Relaxed surfaces of Yb2YLiS3Se (Pnma)

Miller indices refer to the conventional cell with roughly a = 8.1 Å, b = 8.1 Å, c = 11.2 Å. A slab's termination, or an adsorbate's site, needn't be the most stable one. Unless it was free, the lattice is the bulk crystal's, which may come from another functional.

A (110) slab (8 Li, 24 S, 8 Se, 8 Y and 16 Yb atoms), relaxed in r2SCAN:
64
Lattice="11.0675 0 0 0 11.272 0 0 0 24.0198" pbc="T T F"
Se 5.489 1.398 7.648
Se 11.022 7.034 7.649
S 11.047 1.388 7.773
S 8.305 4.08 7.839
Yb 0.021 4.159 7.808
S 2.78 4.289 7.774
S 5.514 7.025 7.775
S 2.771 9.716 7.838
Yb 5.554 9.795 7.807
S 8.313 9.924 7.775
Yb 5.534 4.26 7.883
Yb 0 9.895 7.882
Y 8.317 1.349 7.98
Y 2.783 6.985 7.98
Li 2.754 1.74 8.121
Li 8.285 7.379 8.122
Li 2.828 4.298 10.438
Li 8.361 9.935 10.437
Yb 0.015 1.359 10.559
S 2.768 1.356 10.647
Yb 5.515 1.45 10.608
S 8.297 1.439 10.613
Se 0.08 4.225 10.611
S 5.529 4.22 10.616
Y 8.29 4.221 10.594
Yb 5.549 6.994 10.559
S 8.301 6.992 10.648
S 2.763 7.075 10.613
Yb 11.048 7.086 10.608
Y 2.756 9.858 10.594
Se 5.613 9.861 10.61
S 11.063 9.856 10.615
Y 2.778 1.411 13.426
S 5.539 1.413 13.404
Se 10.988 1.407 13.409
S 2.771 4.193 13.407
Yb 5.553 4.182 13.412
S 8.3 4.276 13.373
S 0.005 7.048 13.404
Se 5.454 7.043 13.41
Y 8.312 7.047 13.426
Yb 0.019 9.818 13.412
S 8.305 9.829 13.407
S 2.766 9.913 13.372
Yb 11.053 4.274 13.461
Yb 5.519 9.91 13.46
Li 8.24 1.335 13.582
Li 2.706 6.969 13.583
Li 8.313 3.892 15.899
Li 2.783 9.525 15.898
Y 2.75 4.283 16.04
Y 8.284 9.919 16.039
Yb 5.534 1.373 16.137
Yb 0 7.009 16.137
S 8.288 1.344 16.246
Yb 11.046 1.473 16.212
S 2.762 1.552 16.18
S 0.02 4.244 16.246
S 2.754 6.98 16.245
Yb 5.513 7.109 16.213
S 8.296 7.188 16.182
S 5.553 9.88 16.245
Se 5.578 4.234 16.372
Se 0.045 9.87 16.371

A (001) slab (4 Li, 12 S, 4 Se, 4 Y and 8 Yb atoms), relaxed in r2SCAN with the first 16 atoms held:
32
Lattice="7.97 0 0 0 7.971 0 0 0 23.7436" pbc="T T F"
Li 4.173 1.993 10.447
S 1.976 4.059 10.507
S 5.961 4.059 10.5
Y 3.97 5.978 10.495
Y 7.955 5.978 10.512
S 1.976 7.898 10.507
S 5.961 7.898 10.5
Li 0.188 1.993 10.56
Se 3.986 1.993 13.184
Yb 6.037 0.003 13.266
S 0.007 1.993 13.261
Yb 1.933 3.988 13.274
Yb 6.037 3.983 13.266
S 7.963 5.978 13.28
Yb 1.933 7.968 13.274
Se 3.984 5.978 13.357
Se 0.01 1.993 7.515
Se 0.003 5.978 7.578
S 3.996 1.993 7.712
S 3.986 5.978 7.712
Yb 2.056 0.04 7.836
Yb 5.926 0.038 7.83
Yb 2.056 3.945 7.836
Yb 5.926 3.947 7.83
Li 7.38 5.978 15.847
Y 0.043 1.993 15.936
Li 3.331 5.978 15.932
Y 4.037 1.993 15.951
S 2.036 0.139 16.062
S 6.038 0.136 16.05
S 2.036 3.847 16.062
S 6.038 3.85 16.05

A (011) slab (8 Li, 24 S, 8 Se, 8 Y and 16 Yb atoms), relaxed in r2SCAN:
64
Lattice="7.97 0 0 0 13.6392 0 0 0 28.2362" pbc="T T F"
Yb 2.032 11.396 7.737
Yb 5.939 11.396 7.737
Li 3.985 1.469 8.357
Li 7.969 8.025 8.379
Se 3.985 5.901 9.218
S 3.986 12.616 9.198
Se 0 12.679 9.154
S 2.067 2.358 9.349
S 5.903 2.358 9.349
S 0 5.92 9.318
S 1.932 9.303 9.328
S 6.039 9.303 9.329
Y 0 3.597 10.575
Y 3.985 3.664 10.751
Yb 1.979 6.908 10.812
Yb 5.991 6.908 10.812
Yb 2.045 0.18 10.902
Yb 5.925 0.18 10.902
Y 3.986 10.35 10.908
Y 0.001 10.402 10.979
S 1.923 4.659 12.384
S 6.047 4.659 12.384
S 2.035 11.502 12.439
S 5.936 11.502 12.439
Se 0 1.265 12.52
S 3.985 1.293 12.531
S 0 8.156 12.518
Se 3.985 8.09 12.561
Li 0.001 5.739 13.763
Li 3.974 12.694 13.969
Yb 2.05 2.536 14.072
Yb 5.919 2.536 14.072
Yb 1.934 9.278 14.164
Yb 6.035 9.278 14.164
Li 7.959 12.759 14.267
Li 3.986 6.075 14.474
Se 0 3.724 15.675
S 3.985 3.658 15.718
S 0 10.521 15.705
Se 3.985 10.549 15.716
S 1.951 0.312 15.797
S 6.02 0.312 15.797
S 2.062 7.155 15.853
S 5.908 7.155 15.853
Y 3.986 1.412 17.257
Y 0.001 1.464 17.328
Yb 1.94 11.634 17.334
Yb 6.03 11.634 17.334
Yb 2.006 4.906 17.424
Yb 5.964 4.906 17.424
Y 0 8.15 17.485
Y 3.985 8.217 17.661
S 2.054 2.511 18.908
S 5.917 2.511 18.908
S 3.985 5.894 18.918
S 1.918 9.456 18.887
S 6.052 9.456 18.887
Se 0 5.913 19.018
S 0.001 12.837 19.038
Se 3.985 12.774 19.083
Li 3.984 3.789 19.857
Li 0 10.345 19.88
Yb 1.954 0.418 20.499
Yb 6.017 0.418 20.499

A (011) slab (12 Li, 36 S, 12 Se, 12 Y and 24 Yb atoms), relaxed in r2SCAN:
96
Lattice="7.97 0 0 0 13.6392 0 0 0 34.7043" pbc="T T F"
Yb 2.033 11.389 7.702
Yb 5.938 11.388 7.701
Li 3.986 1.466 8.352
Li 0 8.017 8.363
Se 0 12.678 9.144
Se 3.985 5.887 9.211
S 3.986 12.62 9.192
S 0.001 5.904 9.324
S 1.933 9.301 9.316
S 6.037 9.3 9.315
S 2.06 2.367 9.353
S 5.912 2.367 9.354
Y 0 3.593 10.59
Y 3.986 3.655 10.742
Yb 1.981 6.915 10.793
Yb 5.99 6.915 10.793
Yb 2.044 0.168 10.883
Yb 5.926 0.168 10.885
Y 3.986 10.358 10.884
Y 0 10.406 10.953
S 1.959 4.674 12.42
S 6.012 4.673 12.418
S 2.03 11.502 12.433
S 5.942 11.502 12.434
Se 0.001 1.268 12.514
S 3.985 1.289 12.524
Se 3.986 8.087 12.546
S 0.001 8.153 12.501
Li 7.964 5.769 13.784
Li 3.977 5.738 13.948
Li 3.969 12.745 13.988
Yb 2.047 2.492 14.073
Yb 5.924 2.492 14.073
Yb 1.933 9.287 14.116
Yb 6.039 9.288 14.117
Li 7.962 12.81 14.279
Se 0.001 3.717 15.679
S 3.986 3.652 15.71
S 0.001 10.495 15.732
Se 3.986 10.56 15.687
S 1.97 0.292 15.802
S 6.002 0.293 15.804
S 2.005 7.123 15.81
S 5.971 7.123 15.81
Y 3.986 1.412 17.33
Yb 2.054 4.832 17.333
Yb 5.918 4.833 17.333
Y 0.003 8.236 17.344
Y 0.001 1.422 17.374
Y 3.988 8.236 17.361
Yb 1.933 11.64 17.371
Yb 6.039 11.64 17.371
S 2.017 2.54 18.9
S 5.955 2.541 18.902
S 1.986 9.349 18.894
S 5.99 9.349 18.895
Se 0.001 5.912 19.017
S 3.986 5.977 18.973
S 0.001 12.82 18.995
Se 3.986 12.755 19.026
Li 3.977 3.663 20.425
Yb 1.939 0.341 20.631
Yb 6.032 0.341 20.631
Yb 2.054 7.185 20.588
Yb 5.918 7.185 20.588
Li 7.954 3.727 20.716
Li 7.962 10.734 20.756
Li 3.979 10.704 20.92
S 0 1.544 22.18
Se 3.986 1.565 22.19
S 3.986 8.319 22.203
Se 0.001 8.386 22.158
S 1.957 4.971 22.271
S 6.015 4.971 22.271
S 2.027 11.799 22.286
S 5.944 11.798 22.285
Yb 1.941 2.665 23.819
Yb 6.029 2.665 23.821
Y 0.001 6.114 23.82
Y 3.985 6.066 23.751
Yb 2.005 9.558 23.911
Yb 5.966 9.557 23.911
Y 0.001 12.817 23.962
Y 3.985 12.879 24.115
S 1.927 0.466 25.35
S 6.045 0.466 25.351
S 2.053 7.173 25.389
S 5.918 7.172 25.389
S 3.986 10.569 25.38
S 0.001 3.852 25.512
Se 0 10.585 25.494
Se 3.985 3.795 25.561
Li 3.985 8.456 26.341
Li 0.001 1.367 26.352
Yb 1.953 5.085 27.003
Yb 6.018 5.084 27.002

A (011) slab (8 Li, 24 S, 8 Se, 8 Y and 16 Yb atoms), relaxed in r2SCAN:
64
Lattice="7.97 0 0 0 13.6392 0 0 0 28.3023" pbc="T T F"
Yb 1.788 4.576 7.779
Yb 6.181 4.576 7.779
Li 0 1.345 8.355
Li 3.985 8.393 8.375
Se 3.985 5.833 9.047
Se 0 12.721 9.181
S 1.929 2.499 9.387
S 6.04 2.499 9.387
S 0 5.787 9.36
S 2.057 9.203 9.404
S 5.913 9.203 9.404
S 3.984 12.691 9.447
Y 0 10.407 10.656
Yb 2.04 0.094 10.837
Yb 5.929 0.094 10.837
Y 3.985 10.504 10.818
Y 3.985 3.52 10.927
Yb 1.941 7.009 10.927
Yb 6.028 7.009 10.927
Y 0 3.602 11.056
S 1.912 11.493 12.445
S 6.058 11.493 12.445
S 3.985 1.348 12.532
S 2.056 4.693 12.478
S 5.912 4.692 12.478
S 0 8.127 12.516
Se -0.001 1.264 12.612
Se 3.985 8.058 12.608
Li 0.001 12.512 13.927
Li 3.989 5.745 14.033
Yb 1.919 9.353 14.108
Yb 6.05 9.353 14.109
Yb 2.065 2.461 14.194
Yb 5.904 2.461 14.194
Li 0.004 6.069 14.27
Li 3.986 12.941 14.375
Se 0 3.756 15.694
Se 3.984 10.55 15.69
S 3.985 3.687 15.786
S 1.927 7.122 15.825
S 6.041 7.121 15.824
S 0 10.466 15.77
S 2.073 0.321 15.857
S 5.897 0.321 15.857
Y 3.985 8.212 17.246
Yb 2.043 4.804 17.375
Yb 5.926 4.805 17.375
Y 0 8.294 17.375
Y 0 1.31 17.484
Yb 1.944 11.72 17.466
Yb 6.025 11.72 17.465
Y 3.985 1.407 17.646
S 1.928 2.611 18.898
S 6.042 2.611 18.898
S 3.985 6.027 18.943
S 2.055 9.315 18.916
S 5.914 9.315 18.916
S 7.969 12.762 18.855
Se 3.985 12.733 19.122
Se 0 5.981 19.255
Li 0 3.421 19.927
Li 3.985 10.469 19.947
Yb 2.196 7.238 20.523
Yb 5.773 7.238 20.523
